Relaxed structures from a DFT study of CH3C(CH2)N adsorbed on Al/Ni-terminated NiAl(110)

They can include metastable forms and reference structures, such as a clean host or a free molecule. Learned potentials proposed many of the starting structures, and made any amorphous part.

A slab (Al32C3H5NNi32), relaxed in rev-vdW-DF2 with the first 32 atoms held:
73
Lattice="9.9787 0 0 -3.3262 9.408 0 0 0 22.5" pbc="T T F"
Ni 0 0 6
Al 2.495 0 6
Ni 4.989 0 6
Al 7.484 0 6
Al -0.832 2.352 6
Ni 1.663 2.352 6
Al 4.158 2.352 6
Ni 6.652 2.352 6
Ni -1.663 4.704 6
Al 0.832 4.704 6
Ni 3.326 4.704 6
Al 5.821 4.704 6
Al -2.495 7.056 6
Ni 0 7.056 6
Al 2.495 7.056 6
Ni 4.989 7.056 6
Al 0.832 1.176 8.037
Ni 3.326 1.176 8.037
Al 5.821 1.176 8.037
Ni 8.316 1.176 8.037
Ni 0 3.528 8.037
Al 2.495 3.528 8.037
Ni 4.989 3.528 8.037
Al 7.484 3.528 8.037
Al -0.832 5.88 8.037
Ni 1.663 5.88 8.037
Al 4.158 5.88 8.037
Ni 6.653 5.88 8.037
Ni -1.663 8.232 8.037
Al 0.832 8.232 8.037
Ni 3.326 8.232 8.037
Al 5.821 8.232 8.037
Al 9.143 2.353 10.019
Ni -1.657 4.702 10.02
Al 0.816 4.713 10.046
Al 5.821 4.707 10.048
Ni 0.001 7.046 10.018
Al 2.487 7.069 10.021
Ni 4.988 7.056 10.008
Al 7.483 7.054 10.043
Ni 6.649 9.4 10.002
Ni 5.01 0.059 10.121
Ni 6.623 2.33 10.091
Ni 1.684 2.376 10.074
Al 4.152 2.361 10.094
Ni 3.301 4.692 10.068
Al -0.83 9.405 10.058
Al 4.162 9.404 10.052
Ni 8.353 1.187 11.939
Ni 3.323 8.193 11.944
Ni 3.223 1.108 12.045
Ni -0.056 3.517 11.955
Ni 5.062 3.596 12.028
Ni 1.659 5.931 11.954
Ni 6.658 5.906 11.974
Ni -1.699 8.202 11.977
Al 0.784 1.149 12.103
Al 7.49 3.55 12.137
Al 4.166 5.911 12.128
Al 0.801 8.22 12.12
Al 2.338 3.633 12.215
Al -0.835 5.881 12.162
Al 5.805 8.236 12.156
Al 5.943 1.113 12.359
N 3.69 2.787 13.178
C 3.902 1.827 14.087
C 5.299 1.359 14.286
H 5.916 2.155 14.741
H 1.854 1.835 14.819
H 5.365 0.456 14.91
C 2.855 1.496 15.121
H 2.826 0.416 15.326
H 3.126 2.003 16.065

A slab (Al32C3H5NNi32), relaxed in rev-vdW-DF2 with the first 32 atoms held:
73
Lattice="9.9787 0 0 -3.3262 9.408 0 0 0 22.5" pbc="T T F"
Ni 0 0 6
Al 2.495 0 6
Ni 4.989 0 6
Al 7.484 0 6
Al -0.832 2.352 6
Ni 1.663 2.352 6
Al 4.158 2.352 6
Ni 6.652 2.352 6
Ni -1.663 4.704 6
Al 0.832 4.704 6
Ni 3.326 4.704 6
Al 5.821 4.704 6
Al -2.495 7.056 6
Ni 0 7.056 6
Al 2.495 7.056 6
Ni 4.989 7.056 6
Al 0.832 1.176 8.037
Ni 3.326 1.176 8.037
Al 5.821 1.176 8.037
Ni 8.316 1.176 8.037
Ni 0 3.528 8.037
Al 2.495 3.528 8.037
Ni 4.989 3.528 8.037
Al 7.484 3.528 8.037
Al -0.832 5.88 8.037
Ni 1.663 5.88 8.037
Al 4.158 5.88 8.037
Ni 6.653 5.88 8.037
Ni -1.663 8.232 8.037
Al 0.832 8.232 8.037
Ni 3.326 8.232 8.037
Al 5.821 8.232 8.037
Al 2.507 0.006 10.047
Ni 4.992 0.024 10.03
Al 9.123 2.309 10.012
Al 5.824 4.699 10.034
Al -2.481 7.048 10.034
Ni 4.99 7.07 10.008
Al 4.147 9.399 10.034
Ni 6.653 9.374 10.004
Ni 1.661 2.392 10.105
Al 4.162 2.363 10.057
Ni 6.658 2.357 10.06
Al 0.843 4.723 10.083
Ni 3.322 4.708 10.066
Ni 8.316 4.679 10.072
Ni 0.021 7.036 10.088
Al 2.499 7.067 10.071
Ni 8.274 1.119 11.948
Ni 0.009 3.333 11.906
Ni 6.608 5.902 11.906
Ni 3.348 1.2 11.982
Ni 5.022 3.549 11.988
Ni -1.649 8.227 11.967
Ni 3.351 8.268 11.992
Al 0.855 1.09 12.098
Al 4.203 5.919 12.133
Ni 1.74 5.962 12.051
Al 5.833 1.198 12.201
Al 2.55 3.556 12.23
Al -0.885 5.922 12.16
Al 5.835 8.234 12.171
Al 0.852 8.274 12.158
Al 7.498 3.572 12.314
N -0.93 4.382 13.321
C 0.154 3.85 13.948
C 1.468 4.541 13.864
H 1.34 5.666 13.88
H 2.163 4.301 14.684
H 9.089 2.14 14.765
C -0.028 2.782 14.995
H 0.871 2.156 15.102
H -0.207 3.276 15.968

A slab (Al32C3H5NNi32), relaxed in rev-vdW-DF2 with the first 32 atoms held:
73
Lattice="9.9787 0 0 -3.3262 9.408 0 0 0 22.5" pbc="T T F"
Ni 0 0 6
Al 2.495 0 6
Ni 4.989 0 6
Al 7.484 0 6
Al -0.832 2.352 6
Ni 1.663 2.352 6
Al 4.158 2.352 6
Ni 6.652 2.352 6
Ni -1.663 4.704 6
Al 0.832 4.704 6
Ni 3.326 4.704 6
Al 5.821 4.704 6
Al -2.495 7.056 6
Ni 0 7.056 6
Al 2.495 7.056 6
Ni 4.989 7.056 6
Al 0.832 1.176 8.037
Ni 3.326 1.176 8.037
Al 5.821 1.176 8.037
Ni 8.316 1.176 8.037
Ni 0 3.528 8.037
Al 2.495 3.528 8.037
Ni 4.989 3.528 8.037
Al 7.484 3.528 8.037
Al -0.832 5.88 8.037
Ni 1.663 5.88 8.037
Al 4.158 5.88 8.037
Ni 6.653 5.88 8.037
Ni -1.663 8.232 8.037
Al 0.832 8.232 8.037
Ni 3.326 8.232 8.037
Al 5.821 8.232 8.037
Al 7.484 0 10.048
Ni -1.662 4.704 10.032
Ni 3.327 4.713 10.02
Al 5.825 4.711 10.04
Ni 5.001 7.047 10.021
Al 7.477 7.048 10.037
Al 2.492 7.056 10.046
Ni 1.675 9.4 10.041
Ni 6.644 9.403 10.018
Al 2.499 0.005 10.076
Ni 1.68 2.343 10.067
Al 4.156 2.348 10.07
Ni 6.629 2.351 10.06
Al 9.144 2.355 10.051
Al 0.827 4.708 10.053
Ni -0.008 7.078 10.058
Ni -1.72 8.19 11.95
Ni 3.374 8.192 11.928
Ni 8.301 1.192 11.976
Ni 3.214 1.271 12.023
Ni -0.027 3.545 11.981
Ni 5.003 3.59 11.953
Ni 1.646 5.897 11.977
Ni 6.646 5.885 11.978
Al 0.774 1.179 12.142
Al 2.467 3.586 12.149
Al 5.84 1.167 12.198
Al 7.473 3.541 12.178
Al -0.845 5.886 12.18
Al 4.15 5.886 12.169
Al 0.837 8.225 12.211
Al 5.811 8.238 12.167
N 4.483 0.374 13.289
C 4.227 0.56 14.666
H 4.841 2.616 14.809
H -0.552 8.415 14.841
H 6.093 1.446 15.266
C 5.011 1.656 15.329
C 0.026 9.195 15.343
H 4.737 1.772 16.385
H -0.14 9.341 16.409

A slab (Al32C3H5NNi32), relaxed in rev-vdW-DF2 with the first 32 atoms held:
73
Lattice="9.9787 0 0 -3.3262 9.408 0 0 0 22.5" pbc="T T F"
Ni 0 0 6
Al 2.495 0 6
Ni 4.989 0 6
Al 7.484 0 6
Al -0.832 2.352 6
Ni 1.663 2.352 6
Al 4.158 2.352 6
Ni 6.652 2.352 6
Ni -1.663 4.704 6
Al 0.832 4.704 6
Ni 3.326 4.704 6
Al 5.821 4.704 6
Al -2.495 7.056 6
Ni 0 7.056 6
Al 2.495 7.056 6
Ni 4.989 7.056 6
Al 0.832 1.176 8.037
Ni 3.326 1.176 8.037
Al 5.821 1.176 8.037
Ni 8.316 1.176 8.037
Ni 0 3.528 8.037
Al 2.495 3.528 8.037
Ni 4.989 3.528 8.037
Al 7.484 3.528 8.037
Al -0.832 5.88 8.037
Ni 1.663 5.88 8.037
Al 4.158 5.88 8.037
Ni 6.653 5.88 8.037
Ni -1.663 8.232 8.037
Al 0.832 8.232 8.037
Ni 3.326 8.232 8.037
Al 5.821 8.232 8.037
Al 2.508 0.005 10.038
Ni 5.002 0 10.035
Ni 3.321 4.711 10.042
Al 5.82 4.698 10.029
Ni 4.967 7.068 10.02
Al 7.479 7.056 10.041
Ni -3.32 9.397 10.017
Al 4.155 9.404 10.037
Al 4.177 2.345 10.052
Al 9.143 2.347 10.062
Ni 1.65 2.375 10.067
Ni 6.673 2.359 10.067
Al 0.835 4.721 10.062
Ni 8.311 4.691 10.064
Ni 0.012 7.032 10.074
Al 2.484 7.042 10.098
Ni 6.564 5.896 11.907
Ni 3.37 1.145 11.983
Ni 8.303 1.126 11.956
Ni 0.141 3.433 11.994
Ni 5.044 3.535 11.986
Ni -1.636 8.249 11.961
Ni 3.358 8.259 11.986
Al 0.863 1.116 12.128
Al 2.611 3.476 12.112
Ni 1.679 5.781 12.125
Al -0.921 5.942 12.133
Al 0.868 8.22 12.143
Al 5.847 1.179 12.197
Al 4.153 5.889 12.157
Al 5.841 8.23 12.165
Al 7.507 3.546 12.296
N -1.041 4.414 13.304
C 0.072 4.13 14.024
C 1.151 5.161 14.055
H 0.784 6.108 14.488
H 2.014 4.833 14.653
H -0.671 2.255 14.81
C 0.045 3.048 15.072
H 1.039 2.605 15.227
H -0.267 3.501 16.032

A slab (Al32C3H5NNi32), relaxed in rev-vdW-DF2 with the first 32 atoms held:
73
Lattice="9.9787 0 0 -3.3262 9.408 0 0 0 22.5" pbc="T T F"
Ni 0 0 6
Al 2.495 0 6
Ni 4.989 0 6
Al 7.484 0 6
Al -0.832 2.352 6
Ni 1.663 2.352 6
Al 4.158 2.352 6
Ni 6.652 2.352 6
Ni -1.663 4.704 6
Al 0.832 4.704 6
Ni 3.326 4.704 6
Al 5.821 4.704 6
Al -2.495 7.056 6
Ni 0 7.056 6
Al 2.495 7.056 6
Ni 4.989 7.056 6
Al 0.832 1.176 8.037
Ni 3.326 1.176 8.037
Al 5.821 1.176 8.037
Ni 8.316 1.176 8.037
Ni 0 3.528 8.037
Al 2.495 3.528 8.037
Ni 4.989 3.528 8.037
Al 7.484 3.528 8.037
Al -0.832 5.88 8.037
Ni 1.663 5.88 8.037
Al 4.158 5.88 8.037
Ni 6.653 5.88 8.037
Ni -1.663 8.232 8.037
Al 0.832 8.232 8.037
Ni 3.326 8.232 8.037
Al 5.821 8.232 8.037
Ni 0.014 0.001 10.024
Al -0.812 2.359 10.032
Ni -1.647 4.703 10.016
Al 0.838 4.694 10.038
Ni 3.352 4.673 10.046
Ni 0.003 7.044 10.023
Al 2.506 7.035 10.032
Al 7.486 7.046 10.043
Ni 4.997 7.053 10.025
Al 4.181 9.394 10.036
Ni 4.995 0.01 10.099
Ni 1.716 2.318 10.079
Al 4.178 2.332 10.118
Ni 6.648 2.332 10.077
Al 5.829 4.692 10.088
Al -0.813 9.399 10.064
Ni 3.352 8.182 11.944
Ni 8.359 1.193 11.952
Ni 0.013 3.53 11.977
Ni 1.674 5.872 11.974
Ni 6.694 5.904 11.992
Ni -1.685 8.186 11.962
Al 5.979 1.091 12.146
Al 0.781 1.173 12.129
Al 2.458 3.572 12.072
Ni 4.992 3.646 12.127
Al 7.535 3.557 12.131
Al 0.86 8.15 12.113
Ni 3.201 0.989 12.222
Al -0.814 5.867 12.173
Al 4.178 5.903 12.173
Al 5.825 8.232 12.166
N 4.792 2.059 13.239
C 3.633 0.147 14.105
C 3.84 1.587 14.079
H 1.231 8.957 14.224
H 3.072 3.522 14.685
H -0.506 9.176 14.731
C 3.116 2.482 15.046
H 2.099 2.122 15.254
H 3.676 2.489 15.997
